Relaxed structures from a DFT study of these cases:
- Cu in place of one Nb atom 0.7 Å below the Si-terminated NbSi2(10-12) surface
- Cu in place of one Nb atom 1.2 Å below the Si-terminated NbSi2(10-12) surface
- Cu in place of one Nb atom 3.3 Å below the Si-terminated NbSi2(10-12) surface
- Cu in place of one Nb atom 4.1 Å below the Si-terminated NbSi2(10-12) surface

They can include metastable forms, forms that only their symmetry keeps from distorting, and reference structures, such as a clean host or a free molecule. Many lattices were held, and may come from another functional. Learned potentials proposed many of the starting structures, and made any amorphous part.

A slab (1 Cu, 23 Nb and 52 Si atoms), relaxed in rev-vdW-DF2 with the first 24 atoms held:
76
Lattice="9.6135 0 0 0 10.6258 0 0 0 23.9" pbc="T T F"
Si 1.15 6.619 5.537
Si 5.957 6.619 5.537
Si 3.553 10.208 5.5
Si 8.36 10.208 5.5
Si 2.403 2.51 5.987
Si 7.21 2.51 5.987
Si 3.657 5.579 6.362
Si 8.464 5.579 6.362
Nb 1.202 9.098 6.381
Nb 6.008 9.098 6.381
Nb 0 1.47 6.812
Nb 4.807 1.47 6.812
Nb 1.202 4.468 7.243
Nb 6.008 4.468 7.243
Si 3.657 7.987 7.262
Si 8.464 7.987 7.262
Si 2.403 0.43 7.637
Si 7.21 0.43 7.637
Si 3.553 3.358 8.124
Si 8.36 3.358 8.124
Si 1.15 6.947 8.087
Si 5.957 6.947 8.087
Si 0 9.874 8.573
Si 4.807 9.874 8.573
Si 1.257 2.304 8.92
Si 6.065 2.306 8.92
Nb 3.603 5.837 8.989
Nb 8.399 5.842 8.98
Nb 2.394 8.826 9.414
Nb 7.205 8.816 9.423
Nb 3.601 1.19 9.829
Nb 8.409 1.199 9.831
Si 1.248 4.712 9.82
Si 6.055 4.722 9.825
Si 9.611 7.808 10.238
Si 4.816 7.807 10.263
Si 1.129 0.082 10.709
Si 5.952 0.078 10.702
Si 3.557 3.689 10.675
Si 8.367 3.694 10.661
Si 2.36 6.629 11.141
Si 7.18 6.653 11.164
Nb 1.195 2.573 11.524
Nb 6.015 2.584 11.534
Si 3.638 9.686 11.565
Si 8.447 9.692 11.574
Nb 0.002 5.595 11.958
Nb 4.804 5.602 11.958
Si 3.662 1.475 12.424
Si 8.474 1.474 12.434
Nb 1.19 8.567 12.467
Nb 5.937 8.573 12.565
Si 2.377 4.497 12.788
Si 7.229 4.521 12.78
Si 5.957 0.505 13.199
Si 1.161 0.448 13.27
Si 3.461 7.443 13.289
Si 8.312 7.47 13.325
Si 4.806 3.368 13.732
Si -0.001 3.332 13.775
Nb 3.566 9.954 14.128
Nb 8.406 9.973 14.144
Si 1.144 6.446 14.198
Si 6.155 6.4 14.177
Nb 2.414 2.352 14.505
Nb 7.195 2.367 14.512
Cu 3.627 5.258 14.696
Nb 8.438 5.285 14.934
Si 1.211 9.284 15.177
Si 6.053 9.804 15.259
Si 0.144 1.257 15.353
Si 4.818 1.374 15.359
Si 4.669 7.852 15.386
Si 1.255 4.369 15.648
Si 5.975 4.386 15.665
Si 9.032 7.752 15.662

A slab (1 Cu, 23 Nb and 52 Si atoms), relaxed in rev-vdW-DF2 with the first 24 atoms held:
76
Lattice="9.6135 0 0 0 10.6258 0 0 0 23.9" pbc="T T F"
Si 1.15 6.619 5.537
Si 5.957 6.619 5.537
Si 3.553 10.208 5.5
Si 8.36 10.208 5.5
Si 2.403 2.51 5.987
Si 7.21 2.51 5.987
Si 3.657 5.579 6.362
Si 8.464 5.579 6.362
Nb 1.202 9.098 6.381
Nb 6.008 9.098 6.381
Nb 0 1.47 6.812
Nb 4.807 1.47 6.812
Nb 1.202 4.468 7.243
Nb 6.008 4.468 7.243
Si 3.657 7.987 7.262
Si 8.464 7.987 7.262
Si 2.403 0.43 7.637
Si 7.21 0.43 7.637
Si 3.553 3.358 8.124
Si 8.36 3.358 8.124
Si 1.15 6.947 8.087
Si 5.957 6.947 8.087
Si 0 9.874 8.573
Si 4.807 9.874 8.573
Si 1.252 2.304 8.919
Si 6.059 2.304 8.933
Nb 3.596 5.834 8.971
Nb 8.399 5.834 8.979
Nb 2.396 8.821 9.418
Nb 7.2 8.828 9.415
Nb 3.596 1.192 9.848
Nb 8.409 1.201 9.838
Si 1.24 4.721 9.817
Si 6.05 4.723 9.822
Si 4.804 7.789 10.23
Si 9.605 7.804 10.22
Si 1.141 0.089 10.71
Si 5.935 0.09 10.704
Si 3.546 3.677 10.698
Si 8.35 3.692 10.684
Si 2.393 6.624 11.15
Si 7.18 6.624 11.149
Nb 1.181 2.584 11.497
Nb 5.974 2.587 11.566
Si 3.664 9.665 11.582
Si 8.476 9.689 11.578
Nb 0 5.605 11.95
Nb 4.812 5.581 11.969
Si 8.466 1.487 12.425
Nb 1.188 8.565 12.411
Nb 6.006 8.573 12.424
Si 3.62 1.452 12.492
Si 2.387 4.609 12.757
Si 7.199 4.551 12.805
Si 5.996 0.428 13.234
Si 1.248 0.406 13.283
Si 3.542 7.448 13.315
Si 8.338 7.469 13.277
Si 9.611 3.387 13.712
Si 4.824 3.307 13.813
Si 1.2 6.467 14.25
Nb 3.628 9.932 14.182
Nb 8.401 9.956 14.172
Cu 2.275 2.502 14.263
Si 6.014 6.431 14.272
Nb 7.259 2.34 14.517
Nb 3.616 5.278 14.944
Nb 8.459 5.289 14.935
Si 1.24 8.999 15.042
Si 6.045 9.006 15.074
Si 0.119 1.358 15.253
Si 5.359 0.848 15.499
Si 6.015 4.397 15.731
Si 1.239 4.489 15.74
Si 4.095 7.675 15.706
Si 8.769 7.737 15.666

A slab (1 Cu, 23 Nb and 52 Si atoms), relaxed in rev-vdW-DF2 with the first 24 atoms held:
76
Lattice="9.6135 0 0 0 10.6258 0 0 0 23.9" pbc="T T F"
Si 1.15 6.619 5.537
Si 5.957 6.619 5.537
Si 3.553 10.208 5.5
Si 8.36 10.208 5.5
Si 2.403 2.51 5.987
Si 7.21 2.51 5.987
Si 3.657 5.579 6.362
Si 8.464 5.579 6.362
Nb 1.202 9.098 6.381
Nb 6.008 9.098 6.381
Nb 0 1.47 6.812
Nb 4.807 1.47 6.812
Nb 1.202 4.468 7.243
Nb 6.008 4.468 7.243
Si 3.657 7.987 7.262
Si 8.464 7.987 7.262
Si 2.403 0.43 7.637
Si 7.21 0.43 7.637
Si 3.553 3.358 8.124
Si 8.36 3.358 8.124
Si 1.15 6.947 8.087
Si 5.957 6.947 8.087
Si 0 9.874 8.573
Si 4.807 9.874 8.573
Si 1.25 2.301 8.933
Si 6.061 2.306 8.931
Nb 3.584 5.833 8.977
Nb 8.395 5.821 8.964
Nb 2.388 8.834 9.398
Nb 7.211 8.816 9.437
Nb 3.605 1.204 9.831
Si 1.234 4.7 9.824
Si 6.04 4.715 9.825
Nb 8.411 1.191 9.85
Si 0.016 7.763 10.232
Si 4.779 7.806 10.219
Si 1.157 0.123 10.686
Si 5.954 0.112 10.721
Si 3.541 3.695 10.683
Si 8.346 3.697 10.687
Si 2.332 6.635 11.129
Si 7.188 6.61 11.146
Nb 5.997 2.598 11.547
Si 3.713 9.735 11.531
Nb 1.196 2.567 11.568
Si 8.434 9.702 11.579
Nb 4.767 5.624 11.962
Nb 9.596 5.584 11.969
Cu 1.295 8.659 12.172
Si 3.651 1.499 12.435
Nb 5.988 8.576 12.405
Si 8.453 1.477 12.45
Si 2.371 4.558 12.795
Si 7.169 4.558 12.806
Si 5.985 0.402 13.321
Si 8.232 7.414 13.309
Si 3.56 7.471 13.296
Si 1.153 0.377 13.4
Si 4.789 3.342 13.796
Si 9.592 3.357 13.788
Nb 3.559 9.93 14.114
Nb 8.355 9.939 14.171
Si 1.146 6.393 14.34
Si 5.965 6.515 14.309
Nb 7.189 2.347 14.512
Nb 2.383 2.365 14.51
Si 1.222 8.831 14.711
Nb 3.58 5.321 14.916
Nb 8.387 5.307 14.957
Si 5.994 8.995 15.072
Si 4.832 1.291 15.284
Si 0.015 1.404 15.317
Si 1.143 4.358 15.727
Si 5.957 4.422 15.671
Si 3.957 7.769 15.701
Si 8.728 7.788 15.652

A slab (1 Cu, 23 Nb and 52 Si atoms), relaxed in rev-vdW-DF2 with the first 24 atoms held:
76
Lattice="9.6135 0 0 0 10.6258 0 0 0 23.9" pbc="T T F"
Si 1.15 6.619 5.537
Si 5.957 6.619 5.537
Si 3.553 10.208 5.5
Si 8.36 10.208 5.5
Si 2.403 2.51 5.987
Si 7.21 2.51 5.987
Si 3.657 5.579 6.362
Si 8.464 5.579 6.362
Nb 1.202 9.098 6.381
Nb 6.008 9.098 6.381
Nb 0 1.47 6.812
Nb 4.807 1.47 6.812
Nb 1.202 4.468 7.243
Nb 6.008 4.468 7.243
Si 3.657 7.987 7.262
Si 8.464 7.987 7.262
Si 2.403 0.43 7.637
Si 7.21 0.43 7.637
Si 3.553 3.358 8.124
Si 8.36 3.358 8.124
Si 1.15 6.947 8.087
Si 5.957 6.947 8.087
Si 0 9.874 8.573
Si 4.807 9.874 8.573
Si 1.25 2.301 8.932
Si 6.061 2.306 8.931
Nb 3.584 5.833 8.978
Nb 8.395 5.82 8.964
Nb 2.386 8.834 9.401
Nb 7.21 8.816 9.435
Nb 3.606 1.204 9.831
Nb 8.412 1.192 9.848
Si 1.236 4.701 9.825
Si 6.04 4.715 9.826
Si 0.01 7.763 10.218
Si 4.777 7.807 10.221
Si 1.158 0.121 10.688
Si 5.951 0.111 10.721
Si 3.543 3.696 10.684
Si 8.349 3.696 10.689
Si 2.333 6.639 11.132
Si 7.189 6.609 11.147
Nb 6 2.597 11.546
Si 3.708 9.733 11.535
Nb 1.199 2.565 11.567
Si 8.428 9.704 11.571
Nb 4.767 5.626 11.963
Nb 9.6 5.584 11.971
Cu 1.214 8.635 12.186
Si 3.656 1.498 12.436
Si 8.457 1.476 12.448
Nb 5.991 8.575 12.404
Si 2.374 4.556 12.797
Si 7.171 4.557 12.807
Si 5.991 0.401 13.318
Si 8.234 7.411 13.309
Si 3.558 7.47 13.303
Si 1.163 0.379 13.396
Si 4.794 3.342 13.797
Si 9.597 3.357 13.789
Nb 3.566 9.929 14.117
Nb 8.368 9.935 14.159
Si 1.152 6.395 14.342
Si 5.97 6.515 14.307
Nb 7.195 2.343 14.512
Nb 2.389 2.365 14.511
Si 1.233 8.838 14.722
Nb 3.586 5.321 14.917
Nb 8.393 5.308 14.955
Si 6.005 9.008 15.073
Si 4.84 1.287 15.286
Si 0.024 1.4 15.314
Si 8.75 7.786 15.65
Si 1.149 4.36 15.728
Si 5.965 4.423 15.67
Si 3.991 7.766 15.706

A slab (1 Cu, 23 Nb and 52 Si atoms), relaxed in rev-vdW-DF2 with the first 24 atoms held:
76
Lattice="9.6135 0 0 0 10.6258 0 0 0 23.9" pbc="T T F"
Si 1.15 6.619 5.537
Si 5.957 6.619 5.537
Si 3.553 10.208 5.5
Si 8.36 10.208 5.5
Si 2.403 2.51 5.987
Si 7.21 2.51 5.987
Si 3.657 5.579 6.362
Si 8.464 5.579 6.362
Nb 1.202 9.098 6.381
Nb 6.008 9.098 6.381
Nb 0 1.47 6.812
Nb 4.807 1.47 6.812
Nb 1.202 4.468 7.243
Nb 6.008 4.468 7.243
Si 3.657 7.987 7.262
Si 8.464 7.987 7.262
Si 2.403 0.43 7.637
Si 7.21 0.43 7.637
Si 3.553 3.358 8.124
Si 8.36 3.358 8.124
Si 1.15 6.947 8.087
Si 5.957 6.947 8.087
Si 0 9.874 8.573
Si 4.807 9.874 8.573
Si 1.266 2.274 8.926
Si 6.063 2.303 8.929
Nb 3.585 5.82 8.982
Nb 8.392 5.841 8.973
Nb 2.39 8.827 9.405
Nb 7.195 8.826 9.411
Nb 3.608 1.196 9.823
Si 6.04 4.725 9.824
Si 1.23 4.768 9.816
Nb 8.428 1.219 9.855
Si 4.788 7.806 10.208
Si 9.607 7.811 10.204
Si 1.163 0.143 10.698
Si 5.954 0.107 10.724
Si 3.565 3.684 10.684
Si 8.296 3.738 10.665
Si 2.38 6.636 11.146
Si 7.176 6.634 11.146
Cu 1.178 2.668 11.5
Si 8.459 9.696 11.541
Nb 5.994 2.605 11.552
Si 3.643 9.702 11.558
Nb 0.004 5.634 11.96
Nb 4.782 5.597 11.974
Si 8.376 1.471 12.415
Nb 1.179 8.604 12.387
Nb 5.983 8.574 12.395
Si 3.726 1.445 12.468
Si 2.353 4.571 12.82
Si 7.202 4.578 12.795
Si 3.523 7.471 13.275
Si 8.327 7.468 13.267
Si 1.245 0.324 13.449
Si 5.992 0.4 13.355
Si 0.031 3.431 13.765
Si 4.803 3.386 13.777
Nb 8.395 9.946 14.1
Nb 3.611 9.925 14.158
Si 1.192 6.506 14.288
Si 5.988 6.501 14.295
Nb 2.394 2.375 14.465
Nb 7.23 2.401 14.473
Nb 8.415 5.342 14.943
Nb 3.603 5.329 14.955
Si 1.235 8.934 15.049
Si 6.048 8.944 15.027
Si 0.025 1.419 15.222
Si 4.846 1.402 15.299
Si 1.173 4.435 15.697
Si 5.996 4.423 15.691
Si 3.913 7.756 15.67
Si 8.698 7.786 15.661
